Relaxed surfaces of Tb2NBr3 (C2/m)

Miller indices refer to the conventional cell with roughly a = 16.2 Å, b = 3.9 Å, c = 10.6 Å, beta = 119.0°. A slab's termination, or an adsorbate's site, needn't be the most stable one. Unless it was free, the lattice is the bulk crystal's, which may come from another functional.

A (20-1) slab (12 Br, 4 N and 8 Tb atoms), relaxed in r2SCAN+rVV10:
24
Lattice="3.869 0 0 1.9345 9.8009 0 0 0 29.1976" pbc="T T F"
Br 1.934 6.393 7.683
Br 1.934 2.795 7.825
Tb 3.869 4.629 8.91
Br 3.869 9.282 9.04
Tb 1.934 7.447 10.442
N 3.869 6.173 10.538
N 3.869 3.182 10.623
Tb 1.934 1.912 10.691
Br 3.869 0.079 12.103
Tb 3.869 4.715 12.263
Br 1.934 6.608 13.274
Br 1.934 2.94 13.452
Br 3.869 8.73 15.745
Br 3.869 5.062 15.924
Tb 1.934 6.955 16.935
Br 3.869 1.791 17.095
Tb 3.869 9.758 18.507
N 1.934 8.488 18.575
N 1.934 5.497 18.66
Tb 3.869 4.223 18.756
Br 1.934 2.388 20.158
Tb 1.934 7.041 20.288
Br 3.869 8.875 21.373
Br 3.869 5.277 21.514

A (111) slab (24 Br, 8 N and 16 Tb atoms), relaxed in r2SCAN+rVV10:
48
Lattice="8.5953 0 0 -3.9676 10.6769 0 0 0 27.4956" pbc="T T F"
Br 2.939 9.83 6.762
Br 2.218 0.343 7.311
Br 5.075 6.608 7.417
N -1.092 3.041 8.499
Tb 6.393 1.223 8.586
Tb 5.001 9.3 8.655
Tb 0.873 2.285 8.921
Br 4.244 3.269 9.09
Tb -1.821 5 9.114
N 8.271 0.484 9.603
Br 1.037 5.181 9.715
Br -1.368 8.049 9.991
Br 3.631 8.146 10.929
Br 5.136 0.259 10.982
N 6.502 4.847 11.364
Br 1.805 2.058 11.605
Tb 7.955 0.377 11.856
Tb 5.293 3.022 11.869
Tb -0.142 4.117 12.194
Tb 5.833 6.782 12.387
Br 3.404 5.11 12.601
N 7.217 2.333 12.812
Br 0.056 6.853 13.133
Br -2.406 9.668 13.232
Br 2.68 9.906 14.264
Br 4.185 2.044 14.362
N 5.62 6.564 14.684
Br 0.837 3.787 14.894
Tb 7.004 2.115 15.108
Tb 4.384 4.78 15.301
Tb -1.051 5.875 15.627
Tb 4.881 8.52 15.639
Br 2.436 6.839 15.891
N 6.335 4.05 16.132
Br -0.894 8.638 16.513
Br 0.61 0.751 16.567
Br 5.609 0.848 17.504
Br 3.205 3.716 17.781
N 4.566 8.413 17.892
Tb 6.062 3.897 18.382
Br -0.003 5.628 18.406
Tb 3.369 6.612 18.575
Tb 3.868 10.274 18.841
Tb -2.152 7.674 18.91
N 5.334 5.856 18.996
Br -0.834 2.289 20.079
Br 2.024 8.554 20.185
Br -2.665 9.744 20.734

A (11-2) slab (24 Br, 8 N and 16 Tb atoms), relaxed in r2SCAN+rVV10:
48
Lattice="8.5953 0 0 -1.3553 11.3093 0 0 0 27.8743" pbc="T T F"
Br 7.249 2.183 6.921
Br 2.455 2.499 8.393
Br 0.773 6.079 8.391
Tb 5.854 11.282 8.673
Br 4.652 8.538 8.84
N -1.02 10.067 8.967
Tb -0.13 3.384 9.203
Tb 7.468 7.958 9.518
Br 6.126 5.035 9.688
Tb 1.645 0.217 9.828
N 8.28 1.356 10.071
Br 5.103 0.307 10.615
Br 1.362 8.893 10.807
N 6.709 7.934 11.67
Tb 4.785 9.088 11.744
Br 0.268 4.054 11.982
Tb 7.547 1.289 12.218
Br 3.724 6.413 12.167
Br 1.823 0.727 12.638
Tb 6.549 5.843 12.586
Br 5.302 3.081 12.786
Tb -0.654 9.368 12.88
N 5.988 10.483 13.057
Br 0.35 6.872 13.944
Br 2.922 9.477 13.93
N 5.88 5.866 14.818
Tb 3.926 6.981 14.994
Br 7.921 1.959 15.088
Br 2.804 4.313 15.236
Tb 5.319 10.507 15.288
Tb 5.676 3.751 15.657
Br -0.452 9.936 15.707
Br 4.36 0.986 15.893
Tb 7.083 7.262 16.13
N 5.158 8.415 16.204
Br 1.91 7.456 17.068
Br -0.475 4.733 17.26
N 4.943 3.684 17.803
Tb 2.982 4.823 18.046
Br 7.097 0.005 18.186
Tb 4.4 8.391 18.356
Tb 4.758 1.656 18.671
N 4.293 6.283 18.908
Br 7.215 7.811 19.034
Tb 6.014 5.068 19.201
Br 2.173 2.541 19.481
Br 2.499 10.271 19.483
Br 5.974 2.857 20.953

A (10-1) slab (12 Br, 4 N and 8 Tb atoms), relaxed in r2SCAN+rVV10:
24
Lattice="3.869 0 0 0 14.5583 0 0 0 28.4426" pbc="T T F"
Br 1.934 14.44 8.11
Br 0 3.925 8.715
Tb 1.934 2.169 9.883
Tb 0 13.54 10.132
Br 1.934 11.436 10.213
N 0 1.131 10.655
N 0 13.286 12.365
Br 1.934 3.139 12.611
Tb 0 0.93 12.86
Br 1.934 9.371 13.102
Tb 1.934 12.285 13.126
Br 0 6.243 13.617
Br 1.934 0.146 14.825
Tb 0 8.662 15.317
Br 0 11.576 15.341
Tb 1.934 5.459 15.582
Br 0 3.25 15.832
N 1.934 7.661 16.078
N 1.934 5.258 17.788
Br 0 9.511 18.23
Tb 1.934 7.407 18.31
Tb 0 4.22 18.56
Br 1.934 2.464 19.727
Br 0 6.507 20.333

A (40-1) slab (18 Br, 6 N and 12 Tb atoms), relaxed in r2SCAN+rVV10:
36
Lattice="3.869 0 0 1.9345 19.049 0 0 0 30.1655" pbc="T T F"
Br 1.934 6.845 7.715
Br 1.934 10.279 9.012
Br 3.869 3.038 9.283
Tb 3.869 8.197 9.46
Tb 1.934 5.03 9.987
N 3.869 6.231 10.468
Br 3.869 12.426 11.455
N 3.869 8.973 11.569
Br 3.869 15.971 11.788
Tb 1.934 10.174 11.983
Tb 3.869 6.93 12.56
Br 1.934 4.747 12.854
Br 1.934 0.242 13.218
Tb 1.934 17.173 13.55
Tb 3.869 13.951 13.991
Br 1.934 8.233 14.241
Br 1.934 11.688 14.493
N 1.934 15.122 14.473
Br 3.869 2.24 15.673
N 1.934 17.855 15.692
Br 3.869 5.695 15.924
Tb 3.869 19.026 16.174
Tb 1.934 15.805 16.615
Br 3.869 13.687 16.947
Br 3.869 9.181 17.311
Tb 1.934 6.999 17.606
Tb 3.869 3.755 18.182
Br 3.869 17.007 18.378
N 1.934 4.956 18.596
Br 1.934 1.502 18.711
N 1.934 7.698 19.697
Tb 3.869 8.898 20.178
Tb 1.934 5.732 20.706
Br 1.934 10.89 20.883
Br 3.869 3.65 21.154
Br 3.869 7.083 22.451
